Relaxed structures: R-3m CdCl2(0001) on P-3m1 Pr2O3(0001)

7 cells of CdCl2(0001) on 7 of Pr2O3(0001), with [14-50] along [5-4-10]; the film is strained by +1.1% and +1.1% in the plane and −0.9% along its normal. The learned potential PET-MAD placed the film on the substrate, for up to three pairs of terminations. DFT then relaxed up to 6 Å on each side of the interface, with the rest of the substrate held and the rest of the film rigid, and the same atoms of each slab alone.

The interface (28 Cd, 56 Cl, 63 O and 42 Pr atoms), relaxed in r2SCAN+rVV10:
189
Lattice="-1.9409 10.0852 0 -7.7636 -6.7234 0 0 0 53.76" pbc="T T F"
O -7.764 -4.485 7.117
O -5.823 -1.123 7.117
O -1.942 -1.123 7.117
O -7.764 2.239 7.117
O -3.883 2.239 7.117
O -5.823 5.6 7.117
O -1.942 5.6 7.117
Pr -7.766 -2.245 7.774
Pr -3.884 -2.245 7.774
Pr -5.825 1.116 7.774
Pr -1.943 1.116 7.774
Pr -7.766 4.478 7.774
Pr -3.884 4.478 7.774
Pr -1.943 7.84 7.774
O -7.761 -6.717 9.327
O -5.82 -3.355 9.327
O -7.761 0.006 9.327
O -3.879 0.006 9.327
O -5.82 3.368 9.327
O -1.938 3.368 9.327
O -3.879 6.73 9.327
Pr -7.766 -4.484 10.841
Pr -5.825 -1.122 10.841
Pr -1.943 -1.122 10.841
Pr -7.766 2.24 10.841
Pr -3.884 2.24 10.841
Pr -5.825 5.601 10.841
Pr -1.943 5.601 10.841
O -7.762 -2.24 11.524
O -3.88 -2.24 11.524
O -5.821 1.121 11.524
O -1.939 1.121 11.524
O -7.762 4.483 11.524
O -3.88 4.483 11.524
O -1.939 7.845 11.524
O -7.764 -4.482 13.316
O -5.823 -1.121 13.316
O -1.941 -1.121 13.316
O -7.764 2.241 13.316
O -3.882 2.241 13.316
O -5.823 5.603 13.316
O -1.941 5.603 13.316
Pr -7.764 -2.241 13.965
Pr -3.882 -2.241 13.965
Pr -5.823 1.121 13.965
Pr -1.941 1.121 13.965
Pr -7.764 4.482 13.965
Pr -3.882 4.482 13.965
Pr -1.941 7.844 13.965
O -5.823 -3.362 15.452
O -7.764 0 15.452
O -3.882 0 15.452
O 0 0 15.452
O -5.823 3.362 15.452
O -1.941 3.362 15.452
O -3.882 6.724 15.452
Pr -7.764 -4.482 16.939
Pr -5.823 -1.121 16.939
Pr -1.941 -1.121 16.939
Pr -7.764 2.241 16.939
Pr -3.882 2.241 16.939
Pr -5.823 5.603 16.939
Pr -1.941 5.603 16.939
O -7.764 -2.241 17.588
O -3.882 -2.241 17.588
O -5.823 1.121 17.588
O -1.941 1.121 17.588
O -7.764 4.482 17.588
O -3.882 4.482 17.588
O -1.941 7.844 17.588
O -5.819 -1.116 19.35
O -1.939 -1.126 19.35
O -5.829 5.604 19.349
O -7.759 -4.477 19.352
O -7.764 2.241 19.372
O -3.88 2.235 19.352
O -1.947 5.604 19.352
Pr -7.762 -2.233 20
Pr -3.882 -2.241 20.006
Pr -5.816 1.118 20.006
Pr -1.934 1.115 20
Pr -7.765 4.49 20.006
Pr -3.89 4.479 20
Pr -1.947 7.839 20.006
O -5.831 -3.325 21.496
O -7.778 -0.026 21.481
O -3.845 -0.012 21.496
O -0.014 0.027 21.482
O -5.794 3.362 21.482
O -1.941 3.361 21.499
O -3.911 6.697 21.496
Pr -7.767 -4.481 22.997
Pr -5.834 -1.153 23.018
Pr -1.964 -1.095 23.019
Pr -7.763 2.242 22.953
Pr -3.878 2.243 22.996
Pr -5.789 5.609 23.019
Pr -1.941 5.599 22.996
O -5.833 1.103 23.584
O -7.743 4.482 23.587
O -1.95 7.862 23.584
O -7.783 -2.247 23.671
O -3.882 -2.241 23.675
O -1.937 1.14 23.672
O -3.867 4.468 23.671
Cl -6.077 -1.899 26.496
Cl -2.488 -0.534 26.494
Cl -1.95 3.349 26.503
Cl -5.044 5.759 26.495
Cl -9.123 0.453 26.573
Cl -5.561 1.946 26.575
Cl -8.633 4.284 26.574
Cd -5.284 -4.006 27.928
Cd -8.313 -1.623 27.914
Cd -4.71 -0.17 27.93
Cd -1.132 1.262 27.914
Cd -4.166 3.685 27.916
Cd -3.617 7.5 27.927
Cd -7.772 2.228 28.039
Cl -7.495 -3.677 29.333
Cl -3.889 -2.254 29.344
Cl -3.319 1.579 29.333
Cl -2.797 5.421 29.332
Cl -6.917 0.125 29.37
Cl -6.38 4.021 29.37
Cl -2.257 9.262 29.369
Cl -5.277 -4.015 32.274
Cl -8.326 -1.614 32.274
Cl -4.722 -0.173 32.274
Cl -1.117 1.268 32.274
Cl -7.772 2.228 32.274
Cl -4.168 3.669 32.274
Cl -3.613 7.511 32.274
Cd -7.495 -3.694 33.693
Cd -3.89 -2.253 33.693
Cd -6.94 0.148 33.693
Cd -3.336 1.589 33.693
Cd -6.386 3.99 33.693
Cd -2.781 5.431 33.693
Cd -2.227 9.273 33.693
Cl -6.108 -1.932 35.112
Cl -2.504 -0.491 35.112
Cl -5.554 1.91 35.112
Cl -1.949 3.351 35.112
Cl -8.604 4.311 35.112
Cl -4.999 5.752 35.112
Cl -1.395 7.193 35.112
Cl -7.495 -3.695 38.016
Cl -3.89 -2.254 38.016
Cl -6.94 0.147 38.016
Cl -3.336 1.588 38.016
Cl -6.386 3.989 38.016
Cl -2.781 5.43 38.016
Cl -2.227 9.272 38.016
Cd -6.109 -1.933 39.434
Cd -2.504 -0.492 39.434
Cd -5.554 1.909 39.434
Cd -1.949 3.35 39.434
Cd -8.604 4.31 39.434
Cd -4.999 5.751 39.434
Cd -1.395 7.192 39.434
Cl -5.277 -4.013 40.853
Cl -8.326 -1.612 40.853
Cl -4.722 -0.171 40.853
Cl -1.117 1.27 40.853
Cl -7.772 2.23 40.853
Cl -4.167 3.671 40.853
Cl -3.613 7.513 40.853
Cl -6.113 -1.937 43.814
Cl -2.509 -0.496 43.814
Cl -5.559 1.905 43.814
Cl -1.954 3.346 43.814
Cl -8.609 4.307 43.814
Cl -5.004 5.747 43.814
Cl -1.4 7.188 43.814
Cd -5.28 -4.017 45.228
Cd -8.331 -1.615 45.228
Cd -4.726 -0.175 45.228
Cd -1.121 1.266 45.228
Cd -7.776 2.227 45.228
Cd -4.171 3.667 45.228
Cd -3.617 7.509 45.228
Cl -7.499 -3.696 46.648
Cl -3.895 -2.255 46.648
Cl -6.945 0.146 46.648
Cl -3.34 1.587 46.648
Cl -6.39 3.988 46.648
Cl -2.786 5.429 46.648
Cl -2.231 9.27 46.648

The strained slab of R-3m CdCl2(0001) alone (28 Cd and 56 Cl atoms), relaxed in r2SCAN+rVV10:
84
Lattice="-1.9409 10.0852 0 -7.7636 -6.7234 0 0 0 33.6" pbc="T T F"
Cl -6.108 -1.947 6.72
Cl -2.504 -0.507 6.72
Cl -5.554 1.895 6.72
Cl -1.949 3.335 6.72
Cl -8.604 4.296 6.72
Cl -4.999 5.737 6.72
Cl -1.395 7.177 6.72
Cd -5.275 -4.028 8.141
Cd -8.325 -1.626 8.141
Cd -4.72 -0.186 8.141
Cd -1.116 1.255 8.141
Cd -7.77 2.216 8.141
Cd -4.166 3.656 8.141
Cd -3.611 7.498 8.141
Cl -7.492 -3.707 9.556
Cl -3.887 -2.267 9.556
Cl -6.937 0.135 9.556
Cl -3.333 1.575 9.556
Cl -6.383 3.977 9.556
Cl -2.778 5.417 9.556
Cl -2.224 9.259 9.556
Cl -5.273 -4.026 12.506
Cl -8.323 -1.625 12.506
Cl -4.719 -0.184 12.506
Cl -1.114 1.257 12.506
Cl -7.769 2.217 12.506
Cl -4.164 3.658 12.506
Cl -3.61 7.5 12.506
Cd -7.492 -3.705 13.925
Cd -3.887 -2.264 13.925
Cd -6.937 0.137 13.925
Cd -3.333 1.578 13.925
Cd -6.383 3.979 13.925
Cd -2.778 5.42 13.925
Cd -2.223 9.262 13.925
Cl -6.105 -1.943 15.344
Cl -2.501 -0.502 15.344
Cl -5.551 1.899 15.344
Cl -1.946 3.34 15.344
Cl -8.601 4.3 15.344
Cl -4.996 5.741 15.344
Cl -1.392 7.182 15.344
Cl -7.492 -3.706 18.248
Cl -3.887 -2.265 18.248
Cl -6.937 0.136 18.248
Cl -3.333 1.577 18.248
Cl -6.382 3.978 18.248
Cl -2.778 5.419 18.248
Cl -2.223 9.261 18.248
Cd -6.105 -1.944 19.666
Cd -2.501 -0.503 19.666
Cd -5.551 1.898 19.666
Cd -1.946 3.339 19.666
Cd -8.601 4.299 19.666
Cd -4.996 5.74 19.666
Cd -1.392 7.181 19.666
Cl -5.273 -4.024 21.085
Cl -8.323 -1.623 21.085
Cl -4.719 -0.182 21.085
Cl -1.114 1.259 21.085
Cl -7.769 2.219 21.085
Cl -4.164 3.66 21.085
Cl -3.61 7.502 21.085
Cl -6.11 -1.948 24.046
Cl -2.506 -0.507 24.046
Cl -5.556 1.894 24.046
Cl -1.951 3.335 24.046
Cl -8.605 4.296 24.046
Cl -5.001 5.736 24.046
Cl -1.396 7.177 24.046
Cd -5.277 -4.028 25.46
Cd -8.327 -1.626 25.46
Cd -4.723 -0.186 25.46
Cd -1.118 1.255 25.46
Cd -7.773 2.216 25.46
Cd -4.168 3.656 25.46
Cd -3.614 7.498 25.46
Cl -7.496 -3.707 26.88
Cl -3.892 -2.266 26.88
Cl -6.942 0.135 26.88
Cl -3.337 1.576 26.88
Cl -6.387 3.977 26.88
Cl -2.783 5.418 26.88
Cl -2.228 9.259 26.88
